Relaxed structures: I222 Ag2BaSnS4(001) on I41/a CaWO4(112)

1 cell of Ag2BaSnS4(001) on 1 of CaWO4(112), with [100] along [11-1]; the film is strained by +3.3% and −1.7% in the plane and −0.5% along its normal. The learned potential PET-MAD placed the film on the substrate, for up to three pairs of terminations. DFT then relaxed up to 6 Å on each side of the interface, with the rest of the substrate held and the rest of the film rigid, and the same atoms of each slab alone.

The interface (12 Ag, 6 Ba, 12 Ca, 48 O, 24 S, 6 Sn and 12 W atoms), relaxed in r2SCAN+rVV10:
120
Lattice="6.732 0 0 0 7.3846 0 0 0 56" pbc="T T F"
O 0.196 5.688 6.705
O 3.907 5.942 7.628
O 1.712 0.399 7.837
O 4.315 1.527 8.014
W 3.347 0.044 8.41
W 0.002 5.483 8.392
Ca 3.489 3.776 8.537
Ca 6.627 1.698 8.579
O 5.79 3.942 8.584
O 1.61 5.08 9.102
O 6.029 6.965 9.197
O 2.004 2.258 9.771
O 3.331 7.13 10.197
O 5.972 2.203 10.751
O 3.791 4.058 10.84
O 6.373 5.136 11.275
W 2.013 1.849 11.514
Ca 2.003 5.554 11.497
Ca 5.35 7.351 11.514
W 5.383 3.684 11.56
O 1.012 0.387 11.759
O 3.624 1.552 12.231
O 1.362 3.298 12.334
O 4.035 5.851 12.872
O 5.352 3.38 13.314
O 1.303 5.915 13.839
O 5.765 0.312 13.944
O 1.646 1.469 14.361
W 0.657 0 14.636
Ca 4.023 1.846 14.636
Ca 0.657 3.692 14.636
W 4.023 5.538 14.636
O 3.034 4.069 14.912
O 5.646 5.226 15.329
O 3.376 7.008 15.434
O 6.06 2.158 15.959
O 0.645 7.072 16.401
O 3.328 2.223 16.927
O 1.058 4.004 17.032
O 3.671 5.162 17.449
Ca 2.682 0 17.724
W 6.048 1.846 17.724
W 2.682 3.692 17.724
Ca 6.048 5.538 17.724
O 5.059 0.377 17.999
O 0.939 1.534 18.416
O 5.401 3.315 18.521
O 1.353 5.851 19.046
O 2.67 3.38 19.489
O 5.359 5.912 20.008
O 3.091 0.313 20.133
O 5.693 1.466 20.568
Ca 1.345 1.869 20.828
Ca 4.712 3.689 20.837
W 1.329 5.534 20.802
W 4.712 7.374 20.813
O 0.343 4.073 21.09
O 2.947 5.212 21.491
O 0.706 7.012 21.596
O 3.336 2.231 22.14
O 4.698 7.028 22.568
O 0.666 2.231 23.167
O 5.127 4.14 23.317
O 0.973 5.196 23.687
Ca 0.044 0.087 23.816
Ca 3.28 5.46 23.829
W 3.353 1.801 23.892
W 0.005 3.707 23.991
O 2.442 0.279 24.195
O 5.002 1.559 24.454
O 2.68 3.141 24.86
O 6.696 3.591 25.731
S 0.239 0.53 26.606
S 4.077 5.19 26.554
Ag 2.177 6.588 26.817
Ba 1.795 3.106 27.658
Sn 5.412 6.653 27.896
S 3.97 0.78 29.102
S 6.721 5.273 29.36
Ag 1.991 6.754 29.701
Ag 5.289 2.98 30.326
S 0.598 1.6 30.466
S 3.311 4.439 30.463
Sn 1.931 3.046 31.847
Ba 5.298 6.737 31.849
S 3.303 1.621 33.223
S 0.56 4.468 33.225
Ag 5.299 3.043 33.36
Ag 1.934 6.737 34.358
S 6.671 0.775 34.497
S 3.927 5.311 34.499
Ba 1.932 3.045 35.872
Sn 5.297 6.738 35.871
S 3.926 0.775 37.248
S 6.669 5.314 37.246
Ag 1.933 6.735 37.383
Ag 5.3 3.045 38.381
S 0.561 1.618 38.522
S 3.305 4.468 38.52
Sn 1.931 3.046 39.894
Ba 5.298 6.737 39.896
S 3.303 1.621 41.269
S 0.56 4.468 41.271
Ag 5.299 3.043 41.407
Ag 1.934 6.737 42.404
S 6.671 0.775 42.543
S 3.927 5.311 42.545
Ba 1.932 3.045 43.919
Sn 5.297 6.738 43.917
S 3.929 0.779 45.283
S 6.666 5.314 45.284
Ag 1.934 6.736 45.438
Ag 5.301 3.052 46.35
S 0.588 1.628 46.607
S 3.274 4.463 46.605
Ba 5.292 6.742 47.82
Sn 1.929 3.049 48.065
S 3.409 1.615 49.308
Ag 5.299 3.052 49.284
S 0.456 4.493 49.306

The strained slab of I222 Ag2BaSnS4(001) alone (12 Ag, 6 Ba, 24 S and 6 Sn atoms), relaxed in r2SCAN+rVV10:
48
Lattice="6.732 0 0 0 7.3846 0 0 0 36" pbc="T T F"
S 0.053 0.802 6.577
S 3.837 5.309 6.574
Ag 1.944 6.749 6.606
Sn 5.314 6.741 7.817
Ba 1.948 3.051 8.068
S 3.971 0.772 9.28
S 6.655 5.321 9.276
Ag 1.952 6.734 9.535
Ag 5.307 3.031 10.435
S 0.583 1.62 10.6
S 3.32 4.47 10.603
Sn 1.951 3.043 11.965
Ba 5.318 6.735 11.967
S 3.323 1.619 13.341
S 0.58 4.465 13.342
Ag 5.319 3.04 13.478
Ag 1.954 6.734 14.476
S 6.691 0.773 14.614
S 3.947 5.308 14.616
Ba 1.952 3.042 15.99
Sn 5.317 6.735 15.988
S 3.946 0.773 17.366
S 6.689 5.311 17.364
Ag 1.953 6.732 17.501
Ag 5.32 3.042 18.499
S 0.581 1.616 18.639
S 3.325 4.465 18.637
Sn 1.951 3.043 20.011
Ba 5.318 6.735 20.013
S 3.323 1.619 21.387
S 0.58 4.465 21.389
Ag 5.319 3.04 21.524
Ag 1.954 6.734 22.522
S 6.691 0.773 22.66
S 3.947 5.308 22.663
Ba 1.952 3.042 24.036
Sn 5.317 6.735 24.034
S 3.949 0.777 25.401
S 6.686 5.311 25.401
Ag 1.954 6.733 25.555
Ag 5.322 3.05 26.467
S 0.608 1.626 26.724
S 3.294 4.461 26.723
Ba 5.313 6.74 27.938
Sn 1.949 3.046 28.182
S 3.43 1.612 29.425
Ag 5.32 3.049 29.401
S 0.476 4.49 29.424
